Relaxed surfaces of Er2Os3Ir (P63/mmc)

Miller indices refer to the conventional cell with roughly a = 5.3 Å, c = 8.9 Å. A slab's termination, or an adsorbate's site, needn't be the most stable one. Unless it was free, the lattice is the bulk crystal's, which may come from another functional.

A (10-12) slab (12 Er, 6 Ir and 18 Os atoms), relaxed in RPBE:
36
Lattice="5.279 0 0 0 12.8486 0 0 0 24.7228" pbc="T T F"
Er 0 3.771 7.811
Os 1.35 1.057 8.207
Os 3.93 1.057 8.207
Er 2.64 11.135 8.43
Os 0 6.825 8.909
Ir 0 9.371 9.245
Ir 2.64 3.067 9.271
Os 0 12.289 9.622
Er 2.64 7.927 9.69
Os 1.342 5.204 10.216
Os 3.937 5.204 10.216
Er 0 2.439 10.742
Er 2.64 0.495 10.9
Os 1.345 10.567 11.211
Os 3.934 10.567 11.211
Er 0 7.753 11.701
Os 2.64 3.52 11.989
Ir 2.64 6.259 12.361
Ir 0 12.683 12.361
Os 2.64 8.999 12.734
Er 0 4.765 13.022
Os 1.345 1.952 13.512
Os 3.934 1.952 13.512
Er 2.64 12.024 13.823
Er 0 10.08 13.981
Os 1.342 7.314 14.507
Os 3.937 7.314 14.507
Er 2.64 4.591 15.032
Os 0 0.229 15.1
Ir 0 3.147 15.478
Ir 2.64 9.452 15.452
Os 0 5.693 15.814
Er 2.64 1.384 16.293
Os 1.35 11.461 16.516
Os 3.93 11.461 16.516
Er 0 8.747 16.912

A (10-12) slab with H added as an adsorbate (24 Er, 1 H, 12 Ir and 36 Os atoms), relaxed in RPBE with the first 38 atoms held:
73
Lattice="10.5581 0 0 0 12.8486 0 0 0 24.7228" pbc="T T F"
Er 0 3.771 6.561
Er 5.279 3.771 6.561
Os 1.35 1.057 6.957
Os 3.93 1.057 6.957
Os 6.629 1.057 6.957
Os 9.209 1.057 6.957
Er 2.64 11.135 7.18
Er 7.919 11.135 7.18
Os 0 6.825 7.659
Os 5.279 6.825 7.659
Ir 2.64 3.067 8.021
Ir 7.919 3.067 8.021
Ir 0 9.371 7.995
Ir 5.279 9.371 7.995
Er 2.64 7.927 8.44
Er 7.919 7.927 8.44
Os 0 12.289 8.372
Os 5.279 12.289 8.372
Os 1.342 5.204 8.966
Os 3.937 5.204 8.966
Os 6.621 5.204 8.966
Os 9.216 5.204 8.966
Er 0 2.439 9.492
Er 5.279 2.439 9.492
Er 2.64 0.495 9.65
Er 7.919 0.495 9.65
Os 1.345 10.567 9.961
Os 3.934 10.567 9.961
Os 6.624 10.567 9.961
Os 9.213 10.567 9.961
Er 0 7.753 10.451
Er 5.279 7.753 10.451
Os 2.64 3.52 10.739
Os 7.919 3.52 10.739
Ir 2.64 6.259 11.111
Ir 7.919 6.259 11.111
Ir 0 12.683 11.111
Ir 5.279 12.683 11.111
Os 2.643 9.002 11.483
Os 7.915 9.002 11.483
Er 0 4.764 11.775
Er 5.279 4.768 11.765
Os 1.339 1.953 12.264
Os 3.935 1.953 12.266
Os 6.623 1.953 12.266
Os 9.219 1.954 12.265
Er 2.637 12.022 12.574
Er 7.921 12.022 12.574
Er 0 10.079 12.732
Er 5.279 10.082 12.73
Os 1.344 7.321 13.252
Os 3.94 7.313 13.256
Os 6.618 7.314 13.256
Os 9.214 7.321 13.253
Os 5.278 0.217 13.844
Er 2.641 4.59 13.761
Er 7.917 4.591 13.761
Os 0 0.22 13.858
Ir 5.279 3.142 14.227
Ir 2.642 9.449 14.202
Ir 7.915 9.449 14.202
Ir 0.001 3.103 14.274
Os 0 5.7 14.551
Os 5.279 5.686 14.56
Er 2.652 1.374 15.043
Er 7.905 1.373 15.042
Os 1.353 11.459 15.269
Os 3.927 11.461 15.27
Os 6.631 11.461 15.269
Os 9.206 11.458 15.269
H 0.011 4.092 15.715
Er 0 8.739 15.657
Er 5.279 8.749 15.661

A (10-12) slab with H added as an adsorbate (24 Er, 1 H, 12 Ir and 36 Os atoms), relaxed in RPBE with the first 38 atoms held:
73
Lattice="10.5581 0 0 0 12.8486 0 0 0 24.7228" pbc="T T F"
Er 0 3.771 6.561
Er 5.279 3.771 6.561
Os 1.35 1.057 6.957
Os 3.93 1.057 6.957
Os 6.629 1.057 6.957
Os 9.209 1.057 6.957
Er 2.64 11.135 7.18
Er 7.919 11.135 7.18
Os 0 6.825 7.659
Os 5.279 6.825 7.659
Ir 2.64 3.067 8.021
Ir 7.919 3.067 8.021
Ir 0 9.371 7.995
Ir 5.279 9.371 7.995
Er 2.64 7.927 8.44
Er 7.919 7.927 8.44
Os 0 12.289 8.372
Os 5.279 12.289 8.372
Os 1.342 5.204 8.966
Os 3.937 5.204 8.966
Os 6.621 5.204 8.966
Os 9.216 5.204 8.966
Er 0 2.439 9.492
Er 5.279 2.439 9.492
Er 2.64 0.495 9.65
Er 7.919 0.495 9.65
Os 1.345 10.567 9.961
Os 3.934 10.567 9.961
Os 6.624 10.567 9.961
Os 9.213 10.567 9.961
Er 0 7.753 10.451
Er 5.279 7.753 10.451
Os 2.64 3.52 10.739
Os 7.919 3.52 10.739
Ir 2.64 6.259 11.111
Ir 7.919 6.259 11.111
Ir 0 12.683 11.111
Ir 5.279 12.683 11.111
Os 2.637 8.998 11.484
Os 7.922 9.003 11.49
Er 0 4.772 11.772
Er 5.275 4.772 11.77
Os 6.626 1.963 12.246
Os 1.343 1.949 12.267
Os 9.237 1.947 12.265
Os 3.934 1.957 12.267
Er 2.657 12.029 12.55
Er 7.929 12.032 12.582
Er -0.001 10.09 12.734
Er 5.286 10.081 12.727
Os 1.333 7.323 13.259
Os 3.93 7.323 13.254
Os 6.609 7.312 13.252
Os 9.214 7.323 13.254
Os 5.261 0.247 13.839
Er 2.636 4.599 13.786
Er 7.914 4.601 13.779
Os 0.017 0.197 13.898
Ir 5.285 3.146 14.226
Ir 10.548 3.146 14.227
Ir 7.912 9.427 14.222
Ir 2.63 9.465 14.184
Os 5.273 5.694 14.562
Os 10.551 5.693 14.561
Er 2.596 1.377 15.045
Er 7.876 1.421 15.031
Os 6.561 11.467 15.247
Os 9.096 11.501 15.232
Os 3.885 11.466 15.26
Os 1.342 11.407 15.379
Er 5.285 8.748 15.657
Er 0.002 8.762 15.677
H 0.82 10.923 16.897

A (10-12) slab with N added as an adsorbate (24 Er, 12 Ir, 1 N and 36 Os atoms), relaxed in RPBE with the first 38 atoms held:
73
Lattice="10.5581 0 0 0 12.8486 0 0 0 24.7228" pbc="T T F"
Er 0 3.771 6.561
Er 5.279 3.771 6.561
Os 1.35 1.057 6.957
Os 3.93 1.057 6.957
Os 6.629 1.057 6.957
Os 9.209 1.057 6.957
Er 2.64 11.135 7.18
Er 7.919 11.135 7.18
Os 0 6.825 7.659
Os 5.279 6.825 7.659
Ir 2.64 3.067 8.021
Ir 7.919 3.067 8.021
Ir 0 9.371 7.995
Ir 5.279 9.371 7.995
Er 2.64 7.927 8.44
Er 7.919 7.927 8.44
Os 0 12.289 8.372
Os 5.279 12.289 8.372
Os 1.342 5.204 8.966
Os 3.937 5.204 8.966
Os 6.621 5.204 8.966
Os 9.216 5.204 8.966
Er 0 2.439 9.492
Er 5.279 2.439 9.492
Er 2.64 0.495 9.65
Er 7.919 0.495 9.65
Os 1.345 10.567 9.961
Os 3.934 10.567 9.961
Os 6.624 10.567 9.961
Os 9.213 10.567 9.961
Er 0 7.753 10.451
Er 5.279 7.753 10.451
Os 2.64 3.52 10.739
Os 7.919 3.52 10.739
Ir 2.64 6.259 11.111
Ir 7.919 6.259 11.111
Ir 0 12.683 11.111
Ir 5.279 12.683 11.111
Os 2.64 9.006 11.485
Os 7.919 9 11.485
Er 0.002 4.759 11.768
Er 5.277 4.759 11.768
Os 1.353 1.943 12.27
Os 3.926 1.943 12.27
Os 6.63 1.945 12.256
Os 9.207 1.945 12.256
Er 2.64 12.031 12.624
Er 7.919 12.015 12.585
Er 0 10.079 12.733
Er 5.279 10.079 12.733
Os 6.617 7.304 13.246
Os 9.22 7.304 13.246
Os 1.339 7.335 13.254
Os 3.94 7.335 13.254
Er 2.64 4.611 13.77
Er 7.919 4.581 13.78
Os 0 0.237 13.851
Os 5.279 0.237 13.851
Ir 0.017 3.132 14.229
Ir 5.262 3.132 14.229
Ir 7.919 9.42 14.216
Ir 2.64 9.482 14.217
Os 0.002 5.681 14.549
Os 5.277 5.681 14.549
Er 7.919 1.368 15.036
Er 2.64 1.483 15.157
Os 6.625 11.425 15.263
Os 9.212 11.425 15.263
Os 1.277 11.504 15.333
Os 4.003 11.504 15.333
Er 5.315 8.709 15.655
Er 10.522 8.709 15.655
N 2.64 12.408 16.365

A (10-12) slab with N added as an adsorbate (24 Er, 12 Ir, 1 N and 36 Os atoms), relaxed in RPBE with the first 38 atoms held:
73
Lattice="10.5581 0 0 0 12.8486 0 0 0 24.7228" pbc="T T F"
Er 0 3.771 6.561
Er 5.279 3.771 6.561
Os 1.35 1.057 6.957
Os 3.93 1.057 6.957
Os 6.629 1.057 6.957
Os 9.209 1.057 6.957
Er 2.64 11.135 7.18
Er 7.919 11.135 7.18
Os 0 6.825 7.659
Os 5.279 6.825 7.659
Ir 2.64 3.067 8.021
Ir 7.919 3.067 8.021
Ir 0 9.371 7.995
Ir 5.279 9.371 7.995
Er 2.64 7.927 8.44
Er 7.919 7.927 8.44
Os 0 12.289 8.372
Os 5.279 12.289 8.372
Os 1.342 5.204 8.966
Os 3.937 5.204 8.966
Os 6.621 5.204 8.966
Os 9.216 5.204 8.966
Er 0 2.439 9.492
Er 5.279 2.439 9.492
Er 2.64 0.495 9.65
Er 7.919 0.495 9.65
Os 1.345 10.567 9.961
Os 3.934 10.567 9.961
Os 6.624 10.567 9.961
Os 9.213 10.567 9.961
Er 0 7.753 10.451
Er 5.279 7.753 10.451
Os 2.64 3.52 10.739
Os 7.919 3.52 10.739
Ir 2.64 6.259 11.111
Ir 7.919 6.259 11.111
Ir 0 12.683 11.111
Ir 5.279 12.683 11.111
Os 2.644 8.988 11.498
Os 7.914 8.988 11.497
Er 0 4.783 11.755
Er 5.279 4.774 11.777
Os 1.343 1.966 12.267
Os 3.944 1.96 12.266
Os 6.615 1.96 12.266
Os 9.215 1.966 12.267
Er 2.637 12.028 12.573
Er 7.921 12.028 12.573
Er 5.279 10.086 12.728
Er 0 10.081 12.766
Os 1.279 7.311 13.229
Os 9.279 7.311 13.23
Os 3.922 7.316 13.262
Os 6.636 7.316 13.262
Os 0 0.26 13.842
Er 2.614 4.631 13.792
Er 7.944 4.632 13.792
Os 5.279 0.219 13.853
Ir 0 3.243 14.226
Ir 5.279 3.173 14.221
Ir 2.648 9.46 14.192
Ir 7.909 9.461 14.192
Os 5.279 5.711 14.56
Os 0.002 5.723 14.868
Er 2.661 1.398 15.036
Er 7.898 1.398 15.036
Os 1.347 11.496 15.254
Os 3.917 11.465 15.263
Os 6.642 11.465 15.263
Os 9.211 11.496 15.254
Er 5.278 8.761 15.666
Er 10.554 8.677 15.758
N 10.553 6.489 16.435

A (10-12) slab with N added as an adsorbate (24 Er, 12 Ir, 1 N and 36 Os atoms), relaxed in RPBE with the first 38 atoms held:
73
Lattice="10.5581 0 0 0 12.8486 0 0 0 24.7228" pbc="T T F"
Er 0 3.771 6.561
Er 5.279 3.771 6.561
Os 1.35 1.057 6.957
Os 3.93 1.057 6.957
Os 6.629 1.057 6.957
Os 9.209 1.057 6.957
Er 2.64 11.135 7.18
Er 7.919 11.135 7.18
Os 0 6.825 7.659
Os 5.279 6.825 7.659
Ir 2.64 3.067 8.021
Ir 7.919 3.067 8.021
Ir 0 9.371 7.995
Ir 5.279 9.371 7.995
Er 2.64 7.927 8.44
Er 7.919 7.927 8.44
Os 0 12.289 8.372
Os 5.279 12.289 8.372
Os 1.342 5.204 8.966
Os 3.937 5.204 8.966
Os 6.621 5.204 8.966
Os 9.216 5.204 8.966
Er 0 2.439 9.492
Er 5.279 2.439 9.492
Er 2.64 0.495 9.65
Er 7.919 0.495 9.65
Os 1.345 10.567 9.961
Os 3.934 10.567 9.961
Os 6.624 10.567 9.961
Os 9.213 10.567 9.961
Er 0 7.753 10.451
Er 5.279 7.753 10.451
Os 2.64 3.52 10.739
Os 7.919 3.52 10.739
Ir 2.64 6.259 11.111
Ir 7.919 6.259 11.111
Ir 0 12.683 11.111
Ir 5.279 12.683 11.111
Os 2.637 9.002 11.493
Os 7.921 9.002 11.493
Er 0 4.761 11.767
Er 5.279 4.772 11.772
Os 1.336 1.945 12.257
Os 9.222 1.945 12.257
Os 3.941 1.955 12.259
Os 6.618 1.955 12.259
Er 2.639 12.032 12.568
Er 7.919 12.032 12.568
Er 5.279 10.09 12.73
Er 0 10.081 12.762
Os 1.333 7.311 13.245
Os 9.225 7.311 13.245
Os 3.934 7.321 13.253
Os 6.624 7.321 13.253
Er 2.64 4.598 13.782
Er 7.918 4.598 13.782
Os 0 0.204 13.873
Os 5.279 0.244 13.852
Ir 0 3.124 14.23
Ir 5.279 3.156 14.226
Ir 2.62 9.443 14.215
Ir 7.938 9.443 14.215
Os 0 5.659 14.555
Os 5.279 5.705 14.559
Er 2.623 1.407 15.022
Er 7.935 1.407 15.022
Os 3.913 11.487 15.246
Os 6.645 11.487 15.246
Os 1.385 11.402 15.373
Os 9.173 11.402 15.373
Er 5.279 8.741 15.646
Er 0 8.604 15.731
N 0 10.774 16.562

A (0001) slab (4 Er, 2 Ir and 6 Os atoms), relaxed in RPBE with the first 6 atoms held:
12
Lattice="5.279 0 0 -2.6395 4.5718 0 0 0 23.69" pbc="T T F"
Ir 0 0 6.613
Er 2.64 1.524 6.951
Os 0 1.583 8.637
Os -1.269 3.78 8.637
Os 1.269 3.78 8.637
Er 2.64 1.524 10.287
Ir 0 0 10.917
Er 0 3.048 11.477
Os 1.337 0.772 13.165
Os 3.942 0.772 13.165
Os 2.64 3.028 13.165
Er 0 3.048 14.652

A (0001) slab (4 Er, 2 Ir and 6 Os atoms), relaxed in RPBE with the first 6 atoms held:
12
Lattice="5.279 0 0 -2.6395 4.5718 0 0 0 23.69" pbc="T T F"
Er 0 3.048 6.521
Os 1.336 0.771 8.019
Os 3.943 0.771 8.019
Os 2.64 3.029 8.019
Er 0 3.048 9.67
Ir 0 0 10.287
Er 2.64 1.524 10.894
Os 0 1.583 12.551
Os -1.269 3.78 12.551
Os 1.269 3.78 12.551
Er 2.64 1.524 14.234
Ir 0 0 14.574

A (0001) slab with H added as an adsorbate (12 Er, 1 H, 6 Ir and 18 Os atoms), relaxed in RPBE with the first 18 atoms held:
37
Lattice="0 9.1436 0 -7.9186 4.5718 0 0 0 23.69" pbc="T T F"
Er -5.279 3.048 6.521
Er 0 3.048 6.521
Er -2.64 7.62 6.521
Os -1.336 0.771 8.019
Os -2.64 3.029 8.019
Os -6.582 5.343 8.019
Os -3.976 5.343 8.019
Os -1.303 5.343 8.019
Os -5.279 7.601 8.019
Os 0 7.601 8.019
Os -6.615 9.915 8.019
Os -3.943 9.915 8.019
Er -5.279 3.048 9.67
Er 0 3.048 9.67
Er -2.64 7.62 9.67
Ir 0 0 10.287
Ir -2.64 4.572 10.287
Ir -5.279 9.144 10.287
Er -2.646 1.528 10.911
Er -5.272 6.1 10.911
Er 0 6.088 10.915
Os 0 1.57 12.514
Os -6.558 3.788 12.518
Os -1.361 8.36 12.518
Os -4.009 3.775 12.572
Os -1.264 3.785 12.574
Os -2.645 6.157 12.575
Os -3.91 8.347 12.572
Os -6.655 8.357 12.574
Os -5.274 10.729 12.575
Er -5.362 6.046 14.273
Er 0 6.189 14.286
Er -2.556 10.618 14.273
Ir -2.64 4.571 14.579
Ir -5.278 9.143 14.579
Ir 0 9.123 14.628
H 0 8.979 16.294

A (0001) slab with N added as an adsorbate (12 Er, 6 Ir, 1 N and 18 Os atoms), relaxed in RPBE with the first 18 atoms held:
37
Lattice="0 9.1436 0 -7.9186 4.5718 0 0 0 23.69" pbc="T T F"
Er -5.279 3.048 6.521
Er 0 3.048 6.521
Er -2.64 7.62 6.521
Os -1.336 0.771 8.019
Os -2.64 3.029 8.019
Os -6.582 5.343 8.019
Os -3.976 5.343 8.019
Os -1.303 5.343 8.019
Os -5.279 7.601 8.019
Os 0 7.601 8.019
Os -6.615 9.915 8.019
Os -3.943 9.915 8.019
Er -5.279 3.048 9.67
Er 0 3.048 9.67
Er -2.64 7.62 9.67
Ir 0 0 10.287
Ir -2.64 4.572 10.287
Ir -5.279 9.144 10.287
Er -2.666 1.54 10.895
Er -5.26 6.107 10.941
Er 0.001 6.065 10.895
Os -0.016 1.562 12.493
Os -1.362 8.357 12.475
Os -6.574 12.921 12.493
Os -4.011 3.779 12.577
Os -1.267 3.77 12.569
Os -2.636 6.154 12.571
Os -6.651 8.352 12.577
Os -3.907 8.356 12.571
Os -5.287 10.733 12.569
Er -0.03 6.222 14.255
Er -2.545 10.578 14.255
Er -5.285 6.092 14.389
Ir -2.62 4.547 14.576
Ir -5.291 9.173 14.576
Ir -7.795 4.643 14.651
N -6.791 5.223 15.974

A (0001) slab with N added as an adsorbate (12 Er, 6 Ir, 1 N and 18 Os atoms), relaxed in RPBE with the first 18 atoms held:
37
Lattice="0 9.1436 0 -7.9186 4.5718 0 0 0 23.69" pbc="T T F"
Er -5.279 3.048 6.521
Er 0 3.048 6.521
Er -2.64 7.62 6.521
Os -1.336 0.771 8.019
Os -2.64 3.029 8.019
Os -6.582 5.343 8.019
Os -3.976 5.343 8.019
Os -1.303 5.343 8.019
Os -5.279 7.601 8.019
Os 0 7.601 8.019
Os -6.615 9.915 8.019
Os -3.943 9.915 8.019
Er -5.279 3.048 9.67
Er 0 3.048 9.67
Er -2.64 7.62 9.67
Ir 0 0 10.287
Ir -2.64 4.572 10.287
Ir -5.279 9.144 10.287
Er -2.666 1.539 10.899
Er -5.253 6.111 10.899
Er 0 6.065 10.899
Os 0 1.557 12.478
Os -6.57 3.793 12.478
Os -1.348 8.365 12.478
Os -4.012 3.779 12.574
Os -1.266 3.779 12.574
Os -2.639 6.157 12.574
Os -6.651 8.351 12.574
Os -3.906 8.351 12.574
Os -5.278 10.728 12.574
Er -2.53 1.461 14.263
Er -5.385 6.034 14.264
Er 0 6.218 14.264
Ir -2.639 4.571 14.578
Ir -5.278 9.144 14.578
Ir -7.915 4.569 14.728
N -7.896 4.559 16.451

A (10-12) slab with O added as an adsorbate (24 Er, 12 Ir, 1 O and 36 Os atoms), relaxed in RPBE with the first 38 atoms held:
73
Lattice="10.5581 0 0 0 12.8486 0 0 0 24.7228" pbc="T T F"
Er 0 3.771 6.561
Er 5.279 3.771 6.561
Os 1.35 1.057 6.957
Os 3.93 1.057 6.957
Os 6.629 1.057 6.957
Os 9.209 1.057 6.957
Er 2.64 11.135 7.18
Er 7.919 11.135 7.18
Os 0 6.825 7.659
Os 5.279 6.825 7.659
Ir 2.64 3.067 8.021
Ir 7.919 3.067 8.021
Ir 0 9.371 7.995
Ir 5.279 9.371 7.995
Er 2.64 7.927 8.44
Er 7.919 7.927 8.44
Os 0 12.289 8.372
Os 5.279 12.289 8.372
Os 1.342 5.204 8.966
Os 3.937 5.204 8.966
Os 6.621 5.204 8.966
Os 9.216 5.204 8.966
Er 0 2.439 9.492
Er 5.279 2.439 9.492
Er 2.64 0.495 9.65
Er 7.919 0.495 9.65
Os 1.345 10.567 9.961
Os 3.934 10.567 9.961
Os 6.624 10.567 9.961
Os 9.213 10.567 9.961
Er 0 7.753 10.451
Er 5.279 7.753 10.451
Os 2.64 3.52 10.739
Os 7.919 3.52 10.739
Ir 2.64 6.259 11.111
Ir 7.919 6.259 11.111
Ir 0 12.683 11.111
Ir 5.279 12.683 11.111
Os 2.641 8.992 11.494
Os 7.917 8.992 11.494
Er 5.279 4.788 11.737
Er 0 4.772 11.776
Os 1.337 1.958 12.263
Os 3.939 1.97 12.267
Os 6.619 1.97 12.266
Os 9.221 1.958 12.263
Er 2.646 12.024 12.572
Er 7.912 12.024 12.572
Er 0 10.085 12.726
Er 5.279 10.063 12.768
Os 1.358 7.32 13.26
Os 3.977 7.295 13.252
Os 6.581 7.295 13.252
Os 9.2 7.32 13.26
Os 5.279 0.261 13.845
Er 2.666 4.631 13.777
Er 7.893 4.631 13.777
Os 0 0.22 13.852
Ir 0 3.172 14.221
Ir 5.279 3.302 14.192
Ir 2.634 9.456 14.197
Ir 7.924 9.456 14.197
Os 0 5.71 14.557
Os 5.279 5.751 14.83
Er 2.616 1.402 15.028
Er 7.942 1.402 15.028
Os 1.363 11.466 15.26
Os 3.927 11.499 15.255
Os 6.631 11.499 15.255
Os 9.195 11.466 15.26
Er 0 8.758 15.667
Er 5.28 8.697 15.768
O 5.279 6.624 16.458

A (10-12) slab with O added as an adsorbate (24 Er, 12 Ir, 1 O and 36 Os atoms), relaxed in RPBE with the first 38 atoms held:
73
Lattice="10.5581 0 0 0 12.8486 0 0 0 24.7228" pbc="T T F"
Er 0 3.771 6.561
Er 5.279 3.771 6.561
Os 1.35 1.057 6.957
Os 3.93 1.057 6.957
Os 6.629 1.057 6.957
Os 9.209 1.057 6.957
Er 2.64 11.135 7.18
Er 7.919 11.135 7.18
Os 0 6.825 7.659
Os 5.279 6.825 7.659
Ir 2.64 3.067 8.021
Ir 7.919 3.067 8.021
Ir 0 9.371 7.995
Ir 5.279 9.371 7.995
Er 2.64 7.927 8.44
Er 7.919 7.927 8.44
Os 0 12.289 8.372
Os 5.279 12.289 8.372
Os 1.342 5.204 8.966
Os 3.937 5.204 8.966
Os 6.621 5.204 8.966
Os 9.216 5.204 8.966
Er 0 2.439 9.492
Er 5.279 2.439 9.492
Er 2.64 0.495 9.65
Er 7.919 0.495 9.65
Os 1.345 10.567 9.961
Os 3.934 10.567 9.961
Os 6.624 10.567 9.961
Os 9.213 10.567 9.961
Er 0 7.753 10.451
Er 5.279 7.753 10.451
Os 2.64 3.52 10.739
Os 7.919 3.52 10.739
Ir 2.64 6.259 11.111
Ir 7.919 6.259 11.111
Ir 0 12.683 11.111
Ir 5.279 12.683 11.111
Os 2.64 9.005 11.487
Os 7.92 9.007 11.478
Er 0.027 4.765 11.786
Er 5.242 4.757 11.788
Os 3.906 1.933 12.247
Os 9.2 1.946 12.245
Os 1.332 1.956 12.297
Os 6.611 1.968 12.274
Er 2.629 12.038 12.598
Er 7.915 12.023 12.576
Er 0.005 10.082 12.732
Er 5.27 10.081 12.73
Os 9.208 7.327 13.243
Os 1.331 7.304 13.264
Os 3.912 7.299 13.253
Os 6.627 7.322 13.261
Er 7.903 4.573 13.744
Os 5.265 0.201 13.852
Os 10.555 0.226 13.859
Er 2.629 4.551 13.996
Ir 5.329 3.084 14.221
Ir 10.47 3.139 14.221
Ir 2.642 9.425 14.208
Ir 7.918 9.453 14.205
Os 5.316 5.741 14.543
Os 10.517 5.708 14.566
Er 7.914 1.395 15.039
Er 2.712 1.421 15.138
Os 1.323 11.432 15.263
Os 3.909 11.434 15.269
Os 6.62 11.461 15.269
Os 9.182 11.468 15.271
O 3.52 3.342 15.521
Er 5.281 8.755 15.665
Er 10.55 8.753 15.664

A (0001) slab with O added as an adsorbate (12 Er, 6 Ir, 1 O and 18 Os atoms), relaxed in RPBE with the first 18 atoms held:
37
Lattice="0 9.1436 0 -7.9186 4.5718 0 0 0 23.69" pbc="T T F"
Er -5.279 3.048 6.521
Er 0 3.048 6.521
Er -2.64 7.62 6.521
Os -1.336 0.771 8.019
Os -2.64 3.029 8.019
Os -6.582 5.343 8.019
Os -3.976 5.343 8.019
Os -1.303 5.343 8.019
Os -5.279 7.601 8.019
Os 0 7.601 8.019
Os -6.615 9.915 8.019
Os -3.943 9.915 8.019
Er -5.279 3.048 9.67
Er 0 3.048 9.67
Er -2.64 7.62 9.67
Ir 0 0 10.287
Ir -2.64 4.572 10.287
Ir -5.279 9.144 10.287
Er -2.646 1.532 10.891
Er -7.915 10.657 10.891
Er -5.268 6.102 10.958
Os -0.001 1.577 12.525
Os -6.553 3.783 12.525
Os -1.346 8.366 12.508
Os -3.995 3.792 12.575
Os -1.251 3.773 12.553
Os -2.617 6.166 12.564
Os -6.632 8.359 12.575
Os -3.887 8.366 12.564
Os -5.276 10.745 12.553
Er -0.008 6.205 14.233
Er -2.549 10.606 14.233
Er -5.274 6.098 14.431
Ir -2.593 4.562 14.569
Ir -7.777 4.654 14.621
Ir -5.264 9.189 14.569
O -6.621 5.32 15.963

A (0001) slab with O added as an adsorbate (12 Er, 6 Ir, 1 O and 18 Os atoms), relaxed in RPBE with the first 18 atoms held:
37
Lattice="0 9.1436 0 -7.9186 4.5718 0 0 0 23.69" pbc="T T F"
Ir 0 0 6.613
Ir -2.64 4.572 6.613
Ir -5.279 9.144 6.613
Er -2.64 1.524 6.951
Er -5.279 6.096 6.951
Er 0 6.096 6.951
Os 0 1.583 8.637
Os -6.548 3.78 8.637
Os -4.01 3.78 8.637
Os -1.269 3.78 8.637
Os -2.64 6.155 8.637
Os -6.65 8.352 8.637
Os -3.908 8.352 8.637
Os -1.371 8.352 8.637
Os -5.279 10.726 8.637
Er -2.64 1.524 10.287
Er -5.279 6.096 10.287
Er 0 6.096 10.287
Ir -7.891 4.558 10.915
Ir -2.64 4.626 10.871
Ir -5.306 9.13 10.915
Er -2.64 7.646 11.47
Er -7.898 7.601 11.606
Er -5.298 12.173 11.613
Os -2.637 2.946 12.909
Os -3.965 5.401 13.106
Os -1.313 5.399 13.103
Os -6.584 5.325 13.21
Os -5.362 7.61 13.198
Os -3.931 9.845 13.171
Os -1.348 9.845 13.169
Os -6.614 9.897 13.209
Os -7.836 12.182 13.197
Er -2.638 7.555 14.661
Er -4.341 3.174 15.071
Er -0.898 3.167 15.057
O -2.616 3.255 16.204

A (0001) slab with O added as an adsorbate (12 Er, 6 Ir, 1 O and 18 Os atoms), relaxed in RPBE with the first 18 atoms held:
37
Lattice="0 9.1436 0 -7.9186 4.5718 0 0 0 23.69" pbc="T T F"
Er -5.279 3.048 6.521
Er 0 3.048 6.521
Er -2.64 7.62 6.521
Os -1.336 0.771 8.019
Os -2.64 3.029 8.019
Os -6.582 5.343 8.019
Os -3.976 5.343 8.019
Os -1.303 5.343 8.019
Os -5.279 7.601 8.019
Os 0 7.601 8.019
Os -6.615 9.915 8.019
Os -3.943 9.915 8.019
Er -5.279 3.048 9.67
Er 0 3.048 9.67
Er -2.64 7.62 9.67
Ir 0 0 10.287
Ir -2.64 4.572 10.287
Ir -5.279 9.144 10.287
Er -2.652 1.532 10.897
Er -5.268 6.102 10.904
Er -7.918 10.652 10.897
Os -0.002 1.556 12.513
Os -1.349 8.365 12.504
Os -6.573 12.935 12.513
Os -4.015 3.783 12.567
Os -1.266 3.773 12.566
Os -2.634 6.159 12.566
Os -6.65 8.347 12.567
Os -3.902 8.355 12.566
Os -5.284 10.733 12.566
Er -0.003 6.191 14.246
Er -2.558 10.617 14.246
Er -5.332 6.065 14.261
Ir -2.633 4.571 14.573
Ir -5.276 9.149 14.573
Ir -7.882 4.593 14.69
O -7.653 4.725 16.455
